Relaxed structures: Pt(111) on PbF2(111) (fluorite structure)

The metal film is strained to fit the substrate, and the learned potential PET-MAD placed it. DFT then relaxed the substrate's upper half and the film's two nearest planes, with the rest of the film rigid.

The substrate's slab alone (24 F and 12 Pb atoms), relaxed in r2SCAN+rVV10:
36
Lattice="8.3307 0 0 4.1654 7.2146 0 0 0 28.4478" pbc="T T F"
F 4.164 2.404 5.5
F 8.329 2.404 5.5
F 6.247 6.011 5.5
F 10.412 6.011 5.5
Pb 2.078 1.2 6.155
Pb 6.244 1.2 6.155
Pb 4.161 4.807 6.155
Pb 8.326 4.807 6.155
F 2.082 3.606 7.05
F 6.247 3.606 7.05
F 4.164 7.213 7.05
F 8.329 7.213 7.05
F 2.081 1.201 8.611
F 6.246 1.201 8.611
F 4.163 4.808 8.611
F 8.329 4.808 8.611
Pb 0 0 9.525
Pb 4.165 0 9.525
Pb 2.083 3.607 9.525
Pb 6.248 3.607 9.525
F 4.163 2.403 10.438
F 8.329 2.403 10.438
F 6.246 6.011 10.438
F 10.411 6.011 10.438
F 6.245 3.604 11.998
F 10.411 3.604 11.998
F 8.328 7.212 11.998
F 12.493 7.212 11.998
Pb 4.162 2.403 12.892
Pb 8.327 2.403 12.892
Pb 6.244 6.01 12.892
Pb 10.409 6.01 12.892
F 2.079 1.199 13.55
F 6.245 1.199 13.55
F 4.162 4.807 13.55
F 8.327 4.807 13.55

The strained film alone (36 Pt atoms), relaxed in r2SCAN+rVV10:
36
Lattice="8.3307 0 0 4.1654 7.2146 0 0 0 28.4478" pbc="T T F"
Pt 1.293 0.666 15.764
Pt 4.07 0.666 15.764
Pt 6.847 0.666 15.764
Pt 2.681 3.071 15.764
Pt 5.458 3.071 15.764
Pt 8.235 3.071 15.764
Pt 4.07 5.475 15.764
Pt 6.847 5.475 15.764
Pt 9.624 5.475 15.764
Pt 2.679 1.467 18.039
Pt 5.456 1.467 18.039
Pt 8.233 1.467 18.039
Pt 4.067 3.872 18.039
Pt 6.844 3.872 18.039
Pt 9.621 3.872 18.039
Pt 5.456 6.277 18.039
Pt 8.233 6.277 18.039
Pt 11.01 6.277 18.039
Pt 4.062 2.267 20.282
Pt 6.839 2.267 20.282
Pt 9.616 2.267 20.282
Pt 5.451 4.672 20.282
Pt 8.228 4.672 20.282
Pt 11.005 4.672 20.282
Pt 6.839 7.076 20.282
Pt 9.616 7.076 20.282
Pt 12.393 7.076 20.282
Pt 1.285 0.663 22.549
Pt 4.062 0.663 22.549
Pt 6.839 0.663 22.549
Pt 2.674 3.068 22.549
Pt 5.451 3.068 22.549
Pt 8.228 3.068 22.549
Pt 4.062 5.473 22.549
Pt 6.839 5.473 22.549
Pt 9.616 5.473 22.549
